Relaxed surfaces of As9F (R3)

Miller indices refer to the conventional cell with roughly a = 12.9 Å, c = 19.9 Å. A slab's termination, or an adsorbate's site, needn't be the most stable one. Unless it was free, the lattice is the bulk crystal's, which may come from another functional.

A (0001) slab (54 As and 6 F atoms), relaxed in r2SCAN+rVV10 with the first 30 atoms held:
60
Lattice="12.8778 0 0 -6.4389 11.1525 0 0 0 24.9284" pbc="T T F"
As 1.535 5.954 9.962
As -2.05 6.846 9.962
As 0.515 9.505 9.962
As 5.919 1.732 10.149
As -1.015 3.256 10.085
As 8.418 4.26 10.149
As 4.98 5.16 10.149
As 4.127 8.645 10.085
As -3.112 10.404 10.085
As 9.428 0.83 10.231
As 2.444 2.573 10.231
As 7.445 7.749 10.231
As 0 0 10.529
As -0.517 5.371 11.241
As 2.046 8.019 11.241
As -1.529 8.915 11.241
As 7.381 0.253 11.497
As 6.439 3.717 11.532
As 2.967 4.634 11.497
As 8.968 6.266 11.497
As 3.967 1.143 11.554
As 9.904 2.864 11.554
As 5.446 7.145 11.554
As 0.492 2.114 11.704
As -4.854 9.669 11.704
As 4.362 10.522 11.704
As 0 7.435 13.225
F 1.013 6.34 14.134
F -1.455 7.106 14.134
F 0.442 8.86 14.134
As 0 0 6.423
F 0.704 1.3 7.305
F -5.665 9.893 7.305
F 4.961 11.112 7.305
As 2.002 0.558 16.435
As 11.393 1.455 16.435
As 7.928 2.282 16.434
As 4.451 3.146 16.434
As 6.938 5.725 16.434
As 5.921 9.139 16.435
As 0.99 4.046 16.554
As -2.447 4.901 16.552
As 3.418 6.583 16.552
As -3.43 8.272 16.554
As 2.44 9.987 16.554
As -0.971 10.821 16.552
As 0 7.435 16.846
As 0 0 17.777
As 9.426 0.885 17.827
As 5.946 1.74 17.819
As 2.492 2.546 17.827
As 8.398 4.28 17.819
As 4.973 5.133 17.819
As 7.398 7.721 17.827
As -0.995 3.402 17.885
As 3.99 8.59 17.885
As -2.996 10.313 17.885
As 1.55 5.942 18.058
As -2.068 6.839 18.058
As 0.518 9.523 18.058

A (0001) slab (54 As and 6 F atoms), relaxed in r2SCAN+rVV10 with the first 30 atoms held:
60
Lattice="12.8778 0 0 -6.4389 11.1525 0 0 0 24.3367" pbc="T T F"
As 0 0 10.202
F 0.442 1.425 11.112
F -5.426 10.057 11.112
F 4.984 10.823 11.112
As 1.535 5.954 13.225
As -2.05 6.846 13.225
As 0.515 9.505 13.225
As -1.015 3.256 13.348
As 4.127 8.645 13.348
As -3.112 10.404 13.348
As 5.919 1.732 13.411
As 8.418 4.26 13.411
As 4.98 5.16 13.411
As 9.428 0.83 13.493
As 2.444 2.573 13.493
As 7.445 7.749 13.493
As 0 0 13.791
As -0.517 5.371 14.503
As 2.046 8.019 14.503
As -1.529 8.915 14.503
As 7.381 0.253 14.759
As 3.967 1.143 14.816
As 9.904 2.864 14.816
As 6.439 3.717 14.794
As 2.967 4.634 14.759
As 8.968 6.266 14.759
As 5.446 7.145 14.816
As 0.492 2.114 14.966
As -4.854 9.669 14.966
As 4.362 10.522 14.966
As 4.067 1.161 6.857
As 0.507 2.053 6.895
As 9.839 2.942 6.857
As 5.41 7.05 6.857
As -4.914 9.687 6.895
As 4.408 10.565 6.895
As 7.445 0.265 6.989
As 6.439 3.717 6.951
As 2.946 4.572 6.989
As -0.492 5.458 7.042
As 8.925 6.315 6.989
As 1.958 7.998 7.042
As -1.466 8.85 7.042
As 2.061 0.594 8.168
As 11.333 1.488 8.168
As 5.923 9.07 8.168
As 7.94 2.3 8.313
As 4.461 3.126 8.313
As 6.916 5.726 8.313
As 0.983 3.979 8.378
As -2.503 4.846 8.352
As 3.494 6.562 8.352
As -3.485 8.312 8.378
As 2.501 10.014 8.378
As -0.99 10.897 8.352
As 0 7.435 8.452
As 0 7.435 17.531
F 1.042 6.387 18.418
F -1.429 7.057 18.418
F 0.387 8.861 18.418
